Relaxed structures: I4/mmm In(101) on Pnma IrGe(001)

10 cells of In(101) on 5 of IrGe(001), with [3-1-3] along [120]; the film is strained by +2.8% and +0.7% in the plane and −2.9% along its normal. The learned potential PET-MAD placed the film on the substrate, for up to three pairs of terminations. DFT then relaxed up to 6 Å on each side of the interface, with the rest of the substrate held and the rest of the film rigid, and the same atoms of each slab alone.

The interface (Ge40In50Ir40), relaxed in r2SCAN+rVV10:
130
Lattice="-7.1016 5.5598 0 -3.5508 -11.1195 0 0 0 38.4" pbc="T T F"
Ge -9.763 -3.895 7.275
Ge -6.212 -3.895 7.275
Ge -2.662 -3.895 7.275
Ge -6.212 1.665 7.275
Ge -2.662 1.665 7.275
Ir -7.991 -5.538 7.981
Ir -4.441 -5.538 7.981
Ir -7.991 0.021 7.981
Ir -4.441 0.021 7.981
Ir -0.89 0.022 7.981
Ir -4.438 -8.296 8.417
Ir -7.989 -2.737 8.417
Ir -4.438 -2.736 8.417
Ir -0.887 -2.736 8.417
Ir -4.438 2.823 8.417
Ge -6.214 -6.641 9.242
Ge -2.663 -6.641 9.242
Ge -6.214 -1.081 9.242
Ge -2.663 -1.081 9.242
Ge -6.214 4.479 9.242
Ge -4.439 -10.025 10.215
Ge -7.99 -4.465 10.215
Ge -4.439 -4.465 10.215
Ge -7.99 1.095 10.215
Ge -4.439 1.095 10.215
Ir -6.216 -8.337 11.026
Ir -2.665 -8.337 11.026
Ir -6.216 -2.777 11.026
Ir -2.665 -2.777 11.026
Ir -6.216 2.783 11.026
Ir -9.765 -5.554 11.544
Ir -6.215 -5.554 11.544
Ir -2.664 -5.554 11.544
Ir -6.215 0.006 11.544
Ir -2.664 0.006 11.544
Ge -7.989 -7.277 12.376
Ge -4.439 -7.277 12.376
Ge -7.989 -1.718 12.376
Ge -4.439 -1.718 12.376
Ge -0.888 -1.718 12.376
Ge -9.765 -3.842 13.349
Ge -6.214 -3.842 13.349
Ge -2.663 -3.842 13.349
Ge -6.214 1.718 13.349
Ge -2.663 1.718 13.349
Ir -4.444 -0.004 14.146
Ir -7.991 -5.555 14.172
Ir -4.437 -5.576 14.182
Ir -7.993 -0.001 14.193
Ir -0.883 -0.011 14.184
Ir -4.435 -8.35 14.703
Ir -7.99 -2.79 14.695
Ir -4.442 -2.788 14.685
Ir -7.988 2.76 14.719
Ir -4.44 2.776 14.673
Ge -6.226 -6.67 15.491
Ge -2.651 -6.643 15.51
Ge -6.222 -1.104 15.487
Ge -2.667 -1.121 15.46
Ge -6.207 4.453 15.48
Ge -4.478 -4.461 16.446
Ge -4.42 1.02 16.393
Ge -4.471 -9.981 16.501
Ge -7.919 -4.525 16.468
Ge -8.009 1.093 16.544
Ir -6.393 -8.381 17.32
Ir -9.613 -2.809 17.302
Ir -6.228 -2.78 17.337
Ir -2.776 -2.811 17.303
Ir -6.04 2.758 17.318
Ir -6.145 -5.595 17.834
Ir -2.767 -5.569 17.847
Ir -9.777 -5.537 17.755
Ir -2.677 -0.051 17.778
Ir -6.154 0.013 17.799
Ge -0.858 -1.709 18.322
Ge -4.458 -7.407 18.366
Ge -7.982 -1.467 18.578
Ge -8.003 -7.08 18.656
Ge -4.466 -1.615 18.657
In -2.817 1.641 19.849
In -10.051 -3.765 19.888
In -6.473 -3.839 19.874
In -2.338 -3.798 19.909
In -6.317 1.641 19.935
In -4.371 -5.839 20.559
In -1.219 -0.873 20.944
In -8.478 -6.01 21.12
In -4.443 -1.872 21.406
In -7.795 -1.547 21.392
In -4.402 2.17 22.247
In -4.626 -9.241 22.673
In -6.218 -6.619 23.09
In -3.035 -6.478 23.205
In -2.121 -3.555 23.16
In -8.719 -3.897 23.398
In -5.625 -3.653 23.421
In -6.432 0.285 23.361
In -6.685 3.922 23.483
In -3.047 -0.353 23.562
In -3.364 -7.393 26.031
In -6.56 -6.281 26.031
In -9.755 -5.169 26.031
In -4.074 -4.057 26.031
In -7.27 -2.945 26.031
In -1.588 -1.833 26.031
In -4.784 -0.721 26.031
In -7.98 0.39 26.031
In -2.299 1.502 26.031
In -5.494 2.614 26.031
In -5.275 -7.752 28.585
In -8.471 -6.64 28.585
In -2.789 -5.528 28.585
In -5.985 -4.416 28.585
In -9.181 -3.304 28.585
In -3.5 -2.192 28.585
In -6.695 -1.081 28.585
In -1.014 0.031 28.585
In -4.21 1.143 28.585
In -7.405 2.255 28.585
In -3.99 -9.212 31.236
In -7.186 -8.101 31.236
In -4.7 -5.877 31.236
In -7.896 -4.765 31.236
In -2.215 -3.653 31.236
In -5.41 -2.541 31.236
In -8.606 -1.429 31.236
In -2.925 -0.317 31.236
In -6.121 0.795 31.236
In -6.831 4.131 31.236

The strained slab of I4/mmm In(101) alone (In50), relaxed in r2SCAN+rVV10:
50
Lattice="-7.1016 5.5598 0 -3.5508 -11.1195 0 0 0 24" pbc="T T F"
In -5.269 -7.96 6.772
In -8.465 -6.848 6.772
In -2.783 -5.737 6.772
In -5.979 -4.625 6.772
In -9.175 -3.513 6.772
In -3.494 -2.401 6.772
In -6.689 -1.289 6.772
In -1.008 -0.177 6.772
In -4.204 0.935 6.772
In -7.399 2.047 6.772
In -3.991 -9.319 9.431
In -7.187 -8.207 9.431
In -4.701 -5.983 9.431
In -7.897 -4.871 9.431
In -2.216 -3.759 9.431
In -5.411 -2.647 9.431
In -8.607 -1.535 9.431
In -2.926 -0.423 9.431
In -6.122 0.689 9.431
In -6.832 4.025 9.431
In -3.4 -7.522 11.993
In -6.596 -6.41 11.993
In -9.792 -5.298 11.993
In -4.11 -4.186 11.993
In -7.306 -3.074 11.993
In -1.625 -1.962 11.993
In -4.821 -0.85 11.993
In -8.016 0.262 11.993
In -2.335 1.374 11.993
In -5.531 2.486 11.993
In -5.311 -7.881 14.547
In -8.507 -6.769 14.547
In -2.826 -5.657 14.547
In -6.022 -4.545 14.547
In -9.217 -3.433 14.547
In -3.536 -2.321 14.547
In -6.732 -1.209 14.547
In -1.05 -0.097 14.547
In -4.246 1.015 14.547
In -7.442 2.127 14.547
In -4.027 -9.341 17.198
In -7.222 -8.229 17.198
In -4.737 -6.005 17.198
In -7.933 -4.893 17.198
In -2.251 -3.781 17.198
In -5.447 -2.669 17.198
In -8.643 -1.557 17.198
In -2.961 -0.445 17.198
In -6.157 0.667 17.198
In -6.867 4.003 17.198
